Relaxed surfaces of IrZnCu2 (R3m)

Miller indices refer to the conventional cell with roughly a = 2.6 Å, c = 25.1 Å. A slab's termination, or an adsorbate's site, needn't be the most stable one. Unless it was free, the lattice is the bulk crystal's, which may come from another functional.

A (0001) slab with CO added as an adsorbate (CCu8Ir4OZn4), relaxed in RPBE with the first 8 atoms held:
18
Lattice="5.4397 0 0 -2.7199 4.7109 0 0 0 20.7292" pbc="T T F"
Zn 0 0 5.872
Zn 2.72 0 5.872
Zn -1.36 2.355 5.872
Zn 1.36 2.355 5.872
Ir 1.36 0.785 8.092
Ir 4.08 0.785 8.092
Ir 0 3.141 8.092
Ir 2.72 3.141 8.092
Cu 2.72 1.575 10.243
Cu -1.364 3.923 10.243
Cu 1.364 3.924 10.243
Cu 0 1.57 10.314
Cu 2.72 0 12.217
Cu 1.374 2.364 12.329
Cu 4.066 2.363 12.329
Cu 2.72 4.695 12.329
C 2.719 3.14 13.715
O 2.72 3.141 14.895

A (0001) slab with CO added as an adsorbate (CCu8Ir4OZn4), relaxed in RPBE with the first 8 atoms held:
18
Lattice="5.4397 0 0 -2.7199 4.7109 0 0 0 20.7292" pbc="T T F"
Zn 0 0 5.872
Zn 2.72 0 5.872
Zn -1.36 2.355 5.872
Zn 1.36 2.355 5.872
Ir 1.36 0.785 8.092
Ir 4.08 0.785 8.092
Ir 0 3.141 8.092
Ir 2.72 3.141 8.092
Cu 2.72 1.536 10.266
Cu 0 1.571 10.251
Cu -1.33 3.943 10.266
Cu 1.33 3.943 10.266
Cu 0 0 12.222
Cu -1.36 2.356 12.222
Cu 1.36 2.356 12.222
Cu 2.72 0.001 12.38
C -0.002 4.71 14.241
O -0.004 4.709 15.396

A (0001) slab with CO added as an adsorbate (CCu8Ir4OZn4), relaxed in RPBE with the first 8 atoms held:
18
Lattice="5.4397 0 0 -2.7199 4.7109 0 0 0 20.7292" pbc="T T F"
Zn 0 0 5.872
Zn 2.72 0 5.872
Zn -1.36 2.355 5.872
Zn 1.36 2.355 5.872
Ir 1.36 0.785 8.092
Ir 4.08 0.785 8.092
Ir 0 3.141 8.092
Ir 2.72 3.141 8.092
Cu -1.36 3.926 10.217
Cu -0.012 1.563 10.275
Cu 2.732 1.563 10.275
Cu 1.36 3.94 10.275
Cu 1.36 2.355 12.236
Cu -1.36 2.371 12.32
Cu -2.706 4.703 12.32
Cu -0.013 4.703 12.32
C -1.36 3.926 13.708
O -1.36 3.926 14.888
